Relaxed crystal structures

ThTe3 (Cmcm), relaxed in r2SCAN+rVV10:
{"group": "Cmcm", "cell": {"a": 4.503, "b": 25.05, "c": 4.523}, "sites": [["Th", "4c", 0, 0.1627, 0.25], ["Te", "4c", 0, 0.9282, 0.25], ["Te", "4c", 0, 0.572, 0.25], ["Te", "4c", 0, 0.2949, 0.25]]}

ThTe3 (Cmcm), relaxed in optB88-vdW:
{"group": "Cmcm", "cell": {"a": 4.544, "b": 25.212, "c": 4.544}, "sites": [["Th", "4c", 0, 0.1631, 0.25], ["Te", "4c", 0, 0.928, 0.25], ["Te", "4c", 0, 0.5722, 0.25], ["Te", "4c", 0, 0.2948, 0.25]]}

ThTe3 (P21/m), relaxed in optB88-vdW:
{"group": "P2_1/m", "cell": {"a": 6.236, "b": 4.422, "c": 10.556, "beta": 97.63}, "sites": [["Th", "2e", 0.2152, 0.25, 0.3403], ["Te", "2e", 0.0593, 0.25, 0.8298], ["Te", "2e", 0.6118, 0.25, 0.8456], ["Te", "2e", 0.7351, 0.25, 0.4366]]}

YTe5 (P4/nmm), relaxed in r2SCAN+rVV10:
{"group": "P4/nmm", "origin": 2, "cell": {"a": 4.32, "c": 20.495}, "sites": [["Y", "2c", 0.25, 0.25, 0.4], ["Te", "2c", 0.25, 0.25, 0.5555], ["Te", "4f", 0.75, 0.25, 0.277], ["Te", "4f", 0.75, 0.25, 0.0815]]}

YTe5 (P4/nmm), relaxed in r2SCAN+rVV10:
{"group": "P4/nmm", "origin": 2, "cell": {"a": 4.303, "c": 20.233}, "sites": [["Y", "2c", 0.25, 0.25, 0.3983], ["Te", "2c", 0.25, 0.25, 0.5562], ["Te", "4f", 0.75, 0.25, 0.2735], ["Te", "2c", 0.25, 0.25, 0.0863], ["Te", "2c", 0.25, 0.25, 0.916]]}

LaTe5 (P4/nmm), relaxed in r2SCAN+rVV10:
{"group": "P4/nmm", "origin": 2, "cell": {"a": 4.373, "c": 20.607}, "sites": [["La", "2c", 0.25, 0.25, 0.3948], ["Te", "2c", 0.25, 0.25, 0.5588], ["Te", "4f", 0.75, 0.25, 0.2668], ["Te", "2c", 0.25, 0.25, 0.0816], ["Te", "2c", 0.25, 0.25, 0.9193]]}

Te (I4/mmm), relaxed in r2SCAN+rVV10:
{"group": "I4/mmm", "cell": {"a": 3.16, "c": 12.482}, "sites": [["Te", "4e", 0, 0, 0.1208]]}

LuTe5 (P4/nmm), relaxed in r2SCAN+rVV10:
{"group": "P4/nmm", "origin": 2, "cell": {"a": 4.281, "c": 20.049}, "sites": [["Lu", "2c", 0.25, 0.25, 0.4], ["Te", "2c", 0.25, 0.25, 0.5552], ["Te", "4f", 0.75, 0.25, 0.2764], ["Te", "2c", 0.25, 0.25, 0.0876], ["Te", "2c", 0.25, 0.25, 0.9146]]}

YTe5 (Cmcm), relaxed in r2SCAN+rVV10:
{"group": "Cmcm", "cell": {"a": 4.213, "b": 41.732, "c": 4.303}, "sites": [["Y", "4c", 0, 0.2002, 0.25], ["Te", "4c", 0, 0.2773, 0.25], ["Te", "4c", 0, 0.8604, 0.25], ["Te", "4c", 0, 0.6398, 0.25], ["Te", "4c", 0, 0.0541, 0.25], ["Te", "4c", 0, 0.4607, 0.25]]}
